Relaxed structures from a DFT study of the aqueous cleavage of the Ge-Si bond of GeF3-SiH3 (a cluster model of SiGe) by HF; 3 further explicit waters

They can include metastable forms and fragments. Learned potentials proposed many of the starting structures.

The products' complex (4 F, 1 Ge, 10 H, 3 O and 1 Si atoms, singlet), relaxed in B3LYP-D4 in a continuum of water:
19
pbc="F F F"
F -0.523 -2.079 -1.963
Ge -0.323 -0.306 -1.821
F 0.97 -0.246 -3.073
F -1.61 0.097 -2.999
Si -1.261 -1.438 2.503
F -1.405 -0.167 -0.401
O -0.024 1.674 -1.561
O 1.141 -0.625 -0.484
O 1.19 1.683 0.816
H -0.667 -2.41 1.555
H -1.228 -2.024 3.868
H -2.671 -1.163 2.14
H 2.007 2.173 1.004
H -0.479 -0.179 2.509
H 0.405 1.904 -0.689
H 1.994 -0.832 -0.905
H 1.298 0.151 0.13
H 0.523 2.075 -2.26
H 0.661 1.715 1.631

An intermediate (4 F, 1 Ge, 10 H, 3 O and 1 Si atoms, singlet), relaxed in B3LYP-D4 in a continuum of water:
19
pbc="F F F"
F 0.389 1.536 -0.54
Ge -1.015 0.477 -0.922
F -2.116 1.959 -0.745
F -1.678 -0.145 0.63
Si -1.807 -0.073 -3.116
F 0.229 -0.997 -0.839
O 1.631 -1.218 1.27
O 2.526 1.176 1.187
O -0.366 -1.123 2.864
H -1.174 -1.325 -3.579
H -1.444 1.075 -3.978
H -3.276 -0.209 -3.003
H 1.116 -1.216 0.399
H 2.084 -0.293 1.294
H 0.899 -1.202 1.995
H 3.391 1.283 0.76
H 1.869 1.487 0.531
H -0.28 -0.47 3.577
H -0.979 -0.722 2.215

The reactants' complex (4 F, 1 Ge, 10 H, 3 O and 1 Si atoms, singlet), relaxed in B3LYP-D4 in a continuum of water:
19
pbc="F F F"
F 1.718 -1.519 2.602
Ge 1.313 -1.099 0.922
F -0.207 -1.98 0.754
F 2.407 -2.275 0.152
Si 1.693 1.175 0.296
F -0.387 0.473 2.277
O -2.396 0.811 1.022
O -1.937 0.366 -1.552
O 0.526 -0.868 -1.816
H 2.178 1.852 1.516
H 0.422 1.715 -0.212
H 2.739 1.112 -0.746
H -1.92 1.198 -2.049
H -2.227 0.636 0.048
H -3.088 0.186 1.291
H -1.048 -0.038 -1.694
H -1.268 0.606 1.741
H 1.11 -0.549 -2.523
H 0.374 -1.803 -2.028

An intermediate (4 F, 1 Ge, 10 H, 3 O and 1 Si atoms, singlet), relaxed in B3LYP-D4 in a continuum of water:
19
pbc="F F F"
F -0.163 -0.093 -1.984
Ge -1.032 1.209 -1.14
F -2.521 0.498 -0.476
F -1.894 1.703 -2.676
Si -0.099 3.305 -0.446
F 2.429 -0.353 0.473
O -0.915 -2.265 0.952
O -0.196 0.338 0.66
O 1.699 -2.641 0.236
H 1.296 3.034 -0.038
H -0.18 4.238 -1.589
H -0.928 3.75 0.695
H 2.166 -1.34 0.382
H -1.207 -2.571 1.825
H -1.593 -2.574 0.33
H -0.542 -0.581 0.818
H 0.783 0.228 0.623
H 2.149 -3.254 0.84
H 0.748 -2.631 0.514

An intermediate (4 F, 1 Ge, 10 H, 3 O and 1 Si atoms, singlet), relaxed in B3LYP-D4 in a continuum of water:
19
pbc="F F F"
F -0.673 -2.863 -0.3
Ge -0.01 -1.152 -0.598
F 1.149 -1.877 -1.772
F 1.222 -1.271 0.78
Si -1.862 -0.049 0.452
F 0.764 0.544 -1.21
O 1.571 0.823 2.404
O -1.269 -1.017 -2.526
O 1.379 2.311 0.431
H -1.706 -0.182 1.922
H -1.889 1.383 0.075
H -3.112 -0.716 0.016
H -0.718 -1.182 -3.31
H 1.439 -0.038 1.941
H 1.475 1.739 1.331
H -1.969 -1.691 -2.565
H 2.248 2.696 0.213
H 0.818 0.915 3.012
H 1.143 1.627 -0.297
